Relaxed surfaces of Sr2LaSi4 (Immm)

Miller indices refer to the conventional cell with roughly a = 4.0 Å, b = 4.6 Å, c = 18.7 Å. A slab's termination, or an adsorbate's site, needn't be the most stable one. Unless it was free, the lattice is the bulk crystal's, which may come from another functional.

A (001) slab (2 La, 8 Si and 4 Sr atoms), relaxed in r2SCAN:
14
Lattice="3.9926 0 0 0 4.6589 0 0 0 31.7704" pbc="T T F"
Sr 0 0 7.828
Si 1.996 2.329 8.71
Si 0 2.329 10.038
La 1.996 0 11.224
Si 0 2.329 12.411
Si 1.996 2.329 13.747
Sr 0 0 14.631
Sr 1.996 2.329 17.14
Si 0 0 18.023
Si 1.996 0 19.359
La 0 2.329 20.547
Si 1.996 0 21.732
Si 0 0 23.06
Sr 1.996 2.329 23.942
